Relaxed structures from a DFT study of the reaction GeH4(g) → GeH3* + H* (dissociative adsorption) at the two atoms of one dimer (bare Si and bare Si) on clean Si(001)-2×1, with one As atom just under the site

They can include metastable forms and reference structures, such as a clean host or a free molecule. Learned potentials proposed many of the starting structures, and made any amorphous part.

A slab (AsGeH36Si111, net moment 1 μB), relaxed in r2SCAN+rVV10 with the first 64 atoms held:
149
Lattice="15.3748 0 0 0 15.3748 0 0 0 25" pbc="T T F"
H 1.922 0.789 6
H 5.766 0.789 6
H 9.609 0.789 6
H 13.453 0.789 6
H 1.922 3.055 6
H 5.766 3.055 6
H 9.609 3.055 6
H 13.453 3.055 6
H 1.922 4.633 6
H 5.766 4.633 6
H 9.609 4.633 6
H 13.453 4.633 6
H 1.922 6.899 6
H 5.766 6.899 6
H 9.609 6.899 6
H 13.453 6.899 6
H 1.922 8.476 6
H 5.766 8.476 6
H 9.609 8.476 6
H 13.453 8.476 6
H 1.922 10.742 6
H 5.766 10.742 6
H 9.609 10.742 6
H 13.453 10.742 6
H 1.922 12.32 6
H 5.766 12.32 6
H 9.609 12.32 6
H 13.453 12.32 6
H 1.922 14.586 6
H 5.766 14.586 6
H 9.609 14.586 6
H 13.453 14.586 6
Si 1.922 1.922 6.968
Si 5.766 1.922 6.968
Si 9.609 1.922 6.968
Si 13.453 1.922 6.968
Si 1.922 5.766 6.968
Si 5.766 5.766 6.968
Si 9.609 5.766 6.968
Si 13.453 5.766 6.968
Si 1.922 9.609 6.968
Si 5.766 9.609 6.968
Si 9.609 9.609 6.968
Si 13.453 9.609 6.968
Si 1.922 13.453 6.968
Si 5.766 13.453 6.968
Si 9.609 13.453 6.968
Si 13.453 13.453 6.968
Si 0 1.922 8.327
Si 3.844 1.922 8.327
Si 7.687 1.922 8.327
Si 11.531 1.922 8.327
Si 0 5.766 8.327
Si 3.844 5.766 8.327
Si 7.687 5.766 8.327
Si 11.531 5.766 8.327
Si 0 9.609 8.327
Si 3.844 9.609 8.327
Si 7.687 9.609 8.327
Si 11.531 9.609 8.327
Si 0 13.453 8.327
Si 3.844 13.453 8.327
Si 7.687 13.453 8.327
Si 11.531 13.453 8.327
Si 7.631 0 9.69
Si 11.544 0.002 9.691
Si 15.314 0 9.686
Si 3.888 3.842 9.678
Si 7.667 3.841 9.676
Si 11.588 3.845 9.687
Si 15.354 3.845 9.685
Si 3.857 7.686 9.681
Si 7.628 7.688 9.672
Si 11.563 7.688 9.677
Si 15.324 7.688 9.681
Si 3.902 11.53 9.685
Si 7.672 11.533 9.686
Si 11.591 11.53 9.687
Si 15.359 11.531 9.686
Si 3.856 15.373 9.687
Si 9.622 3.831 10.946
Si 9.587 7.722 10.917
Si 9.581 0.003 10.965
Si 1.942 3.84 10.952
Si 1.9 7.688 10.951
Si 1.949 11.529 10.951
Si 9.634 11.54 10.951
Si 1.892 15.371 10.951
Si 13.424 0.002 11.146
Si 5.787 3.812 11.118
Si 13.477 3.845 11.144
Si 5.743 7.706 11.126
Si 13.438 7.695 11.136
Si 5.795 11.532 11.137
Si 13.482 11.533 11.143
Si 5.736 15.362 11.139
Si 9.657 5.791 12.194
Si 1.918 1.919 12.275
Si 9.608 1.928 12.302
Si 1.932 5.765 12.272
Si 1.929 9.607 12.277
Si 9.614 9.619 12.266
Si 1.925 13.449 12.277
Si 9.617 13.454 12.287
Si 5.743 1.907 12.545
Si 5.707 5.751 12.476
Si 13.465 5.777 12.54
Si 5.775 9.614 12.547
Si 13.464 9.61 12.549
Si 13.454 1.926 12.554
Si 5.766 13.445 12.554
Si 13.456 13.453 12.553
As 7.806 5.823 13.729
Si 0.105 1.818 13.806
Si 7.759 1.766 13.803
Si 3.727 2.022 13.807
Si 11.43 2.03 13.816
Si 3.744 5.647 13.817
Si 11.405 5.702 13.756
Si 0.118 5.869 13.806
Si 0.117 9.504 13.806
Si 7.803 9.476 13.79
Si 3.752 9.726 13.799
Si 11.419 9.717 13.772
Si 3.74 13.347 13.806
Si 11.435 13.351 13.812
Si 7.797 13.525 13.804
Si 0.107 13.555 13.803
Si 0.99 3.839 14.54
Si 8.713 3.754 14.495
Si 2.899 7.694 14.522
Si 0.991 11.533 14.536
Si 8.691 11.497 14.528
Si 2.856 15.369 14.539
Si 10.564 -0.001 14.557
Si 10.615 7.715 14.681
Si 10.915 3.895 15.238
Si 10.913 11.516 15.247
Si 3.216 3.834 15.275
Si 0.68 7.685 15.251
Si 8.274 7.68 15.326
Si 3.216 11.533 15.263
Si 8.332 15.343 15.256
Si 0.631 15.372 15.252
H 13.309 6.388 16.364
H 11.182 7.666 16.359
H 13.303 8.946 16.419
Ge 12.707 7.654 16.93
H 12.499 7.618 18.434

A slab (AsGeH36Si111, net moment 1 μB), relaxed in r2SCAN+rVV10 with the first 64 atoms held:
149
Lattice="15.3748 0 0 0 15.3748 0 0 0 25" pbc="T T F"
H 1.922 0.789 6
H 5.766 0.789 6
H 9.609 0.789 6
H 13.453 0.789 6
H 1.922 3.055 6
H 5.766 3.055 6
H 9.609 3.055 6
H 13.453 3.055 6
H 1.922 4.633 6
H 5.766 4.633 6
H 9.609 4.633 6
H 13.453 4.633 6
H 1.922 6.899 6
H 5.766 6.899 6
H 9.609 6.899 6
H 13.453 6.899 6
H 1.922 8.476 6
H 5.766 8.476 6
H 9.609 8.476 6
H 13.453 8.476 6
H 1.922 10.742 6
H 5.766 10.742 6
H 9.609 10.742 6
H 13.453 10.742 6
H 1.922 12.32 6
H 5.766 12.32 6
H 9.609 12.32 6
H 13.453 12.32 6
H 1.922 14.586 6
H 5.766 14.586 6
H 9.609 14.586 6
H 13.453 14.586 6
Si 1.922 1.922 6.968
Si 5.766 1.922 6.968
Si 9.609 1.922 6.968
Si 13.453 1.922 6.968
Si 1.922 5.766 6.968
Si 5.766 5.766 6.968
Si 9.609 5.766 6.968
Si 13.453 5.766 6.968
Si 1.922 9.609 6.968
Si 5.766 9.609 6.968
Si 9.609 9.609 6.968
Si 13.453 9.609 6.968
Si 1.922 13.453 6.968
Si 5.766 13.453 6.968
Si 9.609 13.453 6.968
Si 13.453 13.453 6.968
Si 0 1.922 8.327
Si 3.844 1.922 8.327
Si 7.687 1.922 8.327
Si 11.531 1.922 8.327
Si 0 5.766 8.327
Si 3.844 5.766 8.327
Si 7.687 5.766 8.327
Si 11.531 5.766 8.327
Si 0 9.609 8.327
Si 3.844 9.609 8.327
Si 7.687 9.609 8.327
Si 11.531 9.609 8.327
Si 0 13.453 8.327
Si 3.844 13.453 8.327
Si 7.687 13.453 8.327
Si 11.531 13.453 8.327
Si 7.63 -0.001 9.688
Si 11.543 0.003 9.686
Si 15.311 0 9.683
Si 3.894 3.842 9.677
Si 7.669 3.843 9.681
Si 11.58 3.844 9.69
Si 15.352 3.844 9.684
Si 3.863 7.687 9.687
Si 7.638 7.689 9.684
Si 11.557 7.686 9.679
Si 15.321 7.688 9.682
Si 3.907 11.53 9.682
Si 7.673 11.531 9.684
Si 11.593 11.531 9.681
Si 15.361 11.532 9.682
Si 3.858 15.372 9.688
Si 1.945 3.841 10.943
Si 1.899 7.689 10.95
Si 9.596 7.719 10.944
Si 1.954 11.531 10.941
Si 9.639 11.536 10.94
Si 1.889 15.37 10.947
Si 9.619 3.833 10.963
Si 9.583 15.373 10.956
Si 13.421 0.004 11.137
Si 5.787 3.816 11.123
Si 13.474 3.844 11.141
Si 5.749 7.707 11.139
Si 13.432 7.693 11.133
Si 5.794 11.527 11.138
Si 13.483 11.537 11.134
Si 5.737 15.359 11.143
Si 9.671 5.788 12.232
Si 1.911 1.921 12.269
Si 9.595 1.916 12.296
Si 1.929 5.762 12.268
Si 1.928 9.614 12.273
Si 9.639 9.626 12.273
Si 1.919 13.448 12.274
Si 9.621 13.45 12.265
Si 5.744 1.907 12.546
Si 13.444 1.924 12.548
Si 5.709 5.75 12.493
Si 13.46 5.773 12.535
Si 13.452 9.614 12.535
Si 13.443 13.459 12.539
Si 5.781 9.619 12.565
Si 5.774 13.437 12.558
Si 0.096 1.816 13.803
Si 7.755 1.76 13.807
Si 3.722 2.026 13.802
Si 11.419 2.02 13.809
Si 3.733 5.651 13.824
Si 11.433 5.703 13.794
As 7.806 5.824 13.754
Si 0.11 5.872 13.799
Si 0.099 9.499 13.789
Si 7.836 9.517 13.776
Si 3.743 9.717 13.807
Si 11.445 9.755 13.801
Si 3.738 13.341 13.807
Si 11.426 13.34 13.8
Si 7.825 13.513 13.778
Si 0.089 13.561 13.795
Si 8.718 3.748 14.485
Si 0.979 3.841 14.541
Si 2.855 7.691 14.537
Si 0.953 11.531 14.523
Si 2.848 15.368 14.533
Si 10.544 15.362 14.522
Si 10.597 7.733 14.553
Si 8.665 11.514 14.691
Si 10.911 3.871 15.245
Si 8.32 15.325 15.249
Si 3.205 3.832 15.275
Si 0.629 7.689 15.253
Si 8.345 7.719 15.289
Si 3.172 11.53 15.254
Si 10.978 11.545 15.311
Si 0.625 15.371 15.253
H 5.933 10.26 16.436
H 8.058 11.527 16.389
H 5.942 12.81 16.434
Ge 6.553 11.533 16.97
H 6.753 11.533 18.476

A slab (AsGeH36Si111, net moment 1 μB), relaxed in r2SCAN+rVV10 with the first 64 atoms held:
149
Lattice="15.3748 0 0 0 15.3748 0 0 0 25" pbc="T T F"
H 1.922 0.789 6
H 5.766 0.789 6
H 9.609 0.789 6
H 13.453 0.789 6
H 1.922 3.055 6
H 5.766 3.055 6
H 9.609 3.055 6
H 13.453 3.055 6
H 1.922 4.633 6
H 5.766 4.633 6
H 9.609 4.633 6
H 13.453 4.633 6
H 1.922 6.899 6
H 5.766 6.899 6
H 9.609 6.899 6
H 13.453 6.899 6
H 1.922 8.476 6
H 5.766 8.476 6
H 9.609 8.476 6
H 13.453 8.476 6
H 1.922 10.742 6
H 5.766 10.742 6
H 9.609 10.742 6
H 13.453 10.742 6
H 1.922 12.32 6
H 5.766 12.32 6
H 9.609 12.32 6
H 13.453 12.32 6
H 1.922 14.586 6
H 5.766 14.586 6
H 9.609 14.586 6
H 13.453 14.586 6
Si 1.922 1.922 6.968
Si 5.766 1.922 6.968
Si 9.609 1.922 6.968
Si 13.453 1.922 6.968
Si 1.922 5.766 6.968
Si 5.766 5.766 6.968
Si 9.609 5.766 6.968
Si 13.453 5.766 6.968
Si 1.922 9.609 6.968
Si 5.766 9.609 6.968
Si 9.609 9.609 6.968
Si 13.453 9.609 6.968
Si 1.922 13.453 6.968
Si 5.766 13.453 6.968
Si 9.609 13.453 6.968
Si 13.453 13.453 6.968
Si 0 1.922 8.327
Si 3.844 1.922 8.327
Si 7.687 1.922 8.327
Si 11.531 1.922 8.327
Si 0 5.766 8.327
Si 3.844 5.766 8.327
Si 7.687 5.766 8.327
Si 11.531 5.766 8.327
Si 0 9.609 8.327
Si 3.844 9.609 8.327
Si 7.687 9.609 8.327
Si 11.531 9.609 8.327
Si 0 13.453 8.327
Si 3.844 13.453 8.327
Si 7.687 13.453 8.327
Si 11.531 13.453 8.327
Si 7.631 0 9.687
Si 11.543 0.002 9.69
Si 15.308 0 9.683
Si 3.894 3.842 9.674
Si 7.672 3.842 9.676
Si 11.585 3.844 9.689
Si 15.352 3.844 9.684
Si 3.859 7.686 9.683
Si 7.637 7.689 9.679
Si 11.558 7.688 9.682
Si 15.317 7.688 9.681
Si 3.908 11.53 9.682
Si 7.678 11.531 9.686
Si 11.589 11.531 9.689
Si 15.358 11.532 9.686
Si 3.856 15.373 9.684
Si 1.946 3.84 10.941
Si 1.895 7.687 10.945
Si 9.592 7.722 10.941
Si 1.954 11.53 10.941
Si 1.887 15.37 10.942
Si 9.58 0.001 10.96
Si 9.623 3.832 10.955
Si 9.637 11.539 10.96
Si 13.422 0.002 11.144
Si 5.789 3.814 11.114
Si 13.477 3.845 11.145
Si 5.746 7.705 11.129
Si 13.434 7.696 11.139
Si 5.798 11.529 11.134
Si 13.483 11.536 11.144
Si 5.735 15.361 11.135
Si 9.67 5.787 12.216
Si 1.917 1.919 12.266
Si 9.602 1.921 12.295
Si 1.931 5.761 12.266
Si 1.929 9.609 12.271
Si 9.623 9.622 12.291
Si 1.921 13.449 12.271
Si 9.608 13.458 12.284
Si 5.746 1.908 12.537
Si 5.715 5.746 12.478
Si 13.462 5.775 12.54
Si 5.777 9.616 12.55
Si 5.768 13.442 12.548
Si 13.447 1.924 12.555
Si 13.463 9.613 12.551
Si 13.45 13.458 12.554
As 7.808 5.817 13.738
Si 0.104 1.811 13.805
Si 7.755 1.763 13.8
Si 3.73 2.023 13.799
Si 11.421 2.029 13.815
Si 3.746 5.643 13.813
Si 11.427 5.699 13.783
Si 0.115 5.869 13.806
Si 0.115 9.5 13.806
Si 7.801 9.493 13.798
Si 3.751 9.723 13.797
Si 11.443 9.737 13.804
Si 3.742 13.337 13.801
Si 11.425 13.364 13.806
Si 7.792 13.534 13.803
Si 0.105 13.555 13.806
Si 10.53 0.005 14.524
Si 8.726 3.745 14.459
Si 0.994 3.838 14.537
Si 2.885 7.69 14.521
Si 10.575 7.722 14.532
Si 0.993 11.529 14.542
Si 8.684 11.513 14.517
Si 2.859 15.364 14.534
Si 3.22 3.83 15.273
Si 10.908 3.882 15.25
Si 0.669 7.683 15.251
Si 8.33 7.692 15.302
Si 3.22 11.528 15.265
Si 10.899 11.545 15.252
Si 8.31 15.348 15.266
Si 0.637 15.37 15.26
H 13.417 9.418 16.385
H 12.962 6.978 16.537
Ge 12.862 8.311 17.273
H 11.393 8.608 17.562
H 13.649 8.235 18.571
